Relaxed structures: Ti(0001) on C-ended Ti3AlC(001) (antiperovskite structure)

The metal film is strained to fit the substrate, and the learned potential PET-MAD placed it. DFT then relaxed the substrate's upper half and the film's two nearest planes, with the rest of the film rigid.

The substrate's slab alone (14 Al, 14 C and 42 Ti atoms), relaxed in r2SCAN+rVV10:
70
Lattice="4.1604 4.1604 0 -16.6415 12.4811 0 0 0 26.5029" pbc="T T F"
Ti -2.081 2.08 5.5
Ti 2.08 2.08 5.5
Ti -6.241 6.24 5.5
Ti -2.081 6.24 5.5
Ti -10.401 10.401 5.5
Ti -6.241 10.401 5.5
Ti -10.401 14.561 5.5
Al 0 0 5.611
Al -4.16 4.16 5.611
Al 0 4.16 5.611
Al -8.321 8.321 5.611
Al -4.16 8.321 5.611
Al -12.481 12.481 5.611
Al -8.321 12.481 5.611
C -2.08 2.08 7.549
Ti 0 2.08 7.549
C 2.08 2.08 7.549
Ti -2.08 4.16 7.549
Ti 2.08 4.16 7.549
Ti -8.321 6.241 7.549
C -6.241 6.24 7.549
Ti -4.16 6.24 7.549
C -2.08 6.24 7.549
Ti 0 6.24 7.549
Ti -10.401 8.321 7.549
Ti -6.241 8.321 7.549
Ti -2.08 8.321 7.549
Ti -12.481 10.401 7.549
C -10.401 10.401 7.549
Ti -8.321 10.401 7.549
C -6.241 10.401 7.549
Ti -14.561 12.481 7.549
Ti -10.401 12.481 7.549
Ti -12.481 14.561 7.549
C -10.401 14.561 7.549
Al 0 0 9.636
Ti -2.081 2.08 9.615
Ti 2.08 2.08 9.615
Al -4.161 4.16 9.636
Al 0 4.16 9.636
Ti -6.241 6.24 9.615
Ti -2.08 6.24 9.615
Al -8.321 8.32 9.636
Al -4.161 8.32 9.636
Ti -10.401 10.401 9.615
Ti -6.241 10.401 9.615
Al -12.482 12.481 9.636
Al -8.321 12.481 9.636
Ti -10.401 14.561 9.615
Ti -2.081 4.16 11.55
Ti 2.079 4.16 11.55
Ti -10.402 8.32 11.55
Ti -6.241 8.32 11.55
Ti -2.081 8.32 11.55
Ti -14.562 12.481 11.55
Ti -10.402 12.481 11.55
Ti -0.001 2.08 11.551
Ti -4.161 6.24 11.551
Ti -0.001 6.24 11.551
Ti -12.482 10.401 11.551
Ti -8.322 10.401 11.551
Ti -4.161 10.401 11.551
Ti -12.482 14.561 11.551
C -2.081 2.08 11.861
C 2.08 2.08 11.861
C -6.241 6.24 11.861
C -2.081 6.24 11.861
C -10.402 10.401 11.861
C -6.241 10.401 11.861
C -10.402 14.561 11.861

The strained film alone (64 Ti atoms), relaxed in r2SCAN+rVV10:
64
Lattice="4.1604 4.1604 0 -16.6415 12.4811 0 0 0 26.5029" pbc="T T F"
Ti 0.063 0.573 14.195
Ti 2.143 2.653 14.195
Ti -0.717 3.433 14.195
Ti -3.578 4.213 14.195
Ti -6.438 4.993 14.195
Ti 1.363 5.514 14.195
Ti -1.497 6.294 14.195
Ti -4.358 7.074 14.195
Ti -7.218 7.854 14.195
Ti -10.078 8.634 14.195
Ti -5.138 9.934 14.195
Ti -7.998 10.714 14.195
Ti -10.858 11.494 14.195
Ti -13.719 12.274 14.195
Ti -8.778 13.574 14.195
Ti -11.638 14.354 14.195
Ti -1.13 1.764 16.337
Ti 0.95 3.844 16.337
Ti -1.91 4.624 16.337
Ti -4.77 5.404 16.337
Ti -7.631 6.184 16.337
Ti 0.17 6.704 16.337
Ti -2.69 7.484 16.337
Ti -5.551 8.264 16.337
Ti -8.411 9.044 16.337
Ti -11.271 9.824 16.337
Ti -14.131 10.604 16.337
Ti -6.331 11.124 16.337
Ti -9.191 11.904 16.337
Ti -12.051 12.685 16.337
Ti -14.911 13.465 16.337
Ti -12.831 15.545 16.337
Ti 0.049 0.585 18.729
Ti 2.129 2.665 18.729
Ti -0.732 3.445 18.729
Ti -3.592 4.225 18.729
Ti -6.452 5.005 18.729
Ti 1.349 5.525 18.729
Ti -1.512 6.305 18.729
Ti -4.372 7.085 18.729
Ti -7.232 7.865 18.729
Ti -10.092 8.645 18.729
Ti -5.152 9.945 18.729
Ti -8.012 10.725 18.729
Ti -10.872 11.506 18.729
Ti -13.733 12.286 18.729
Ti -8.792 13.586 18.729
Ti -11.652 14.366 18.729
Ti -1.165 1.798 21.042
Ti 0.915 3.878 21.042
Ti -1.945 4.658 21.042
Ti -4.805 5.438 21.042
Ti -7.665 6.218 21.042
Ti 0.135 6.738 21.042
Ti -2.725 7.518 21.042
Ti -5.585 8.299 21.042
Ti -8.446 9.079 21.042
Ti -11.306 9.859 21.042
Ti -14.166 10.639 21.042
Ti -6.365 11.159 21.042
Ti -9.226 11.939 21.042
Ti -12.086 12.719 21.042
Ti -14.946 13.499 21.042
Ti -12.866 15.579 21.042
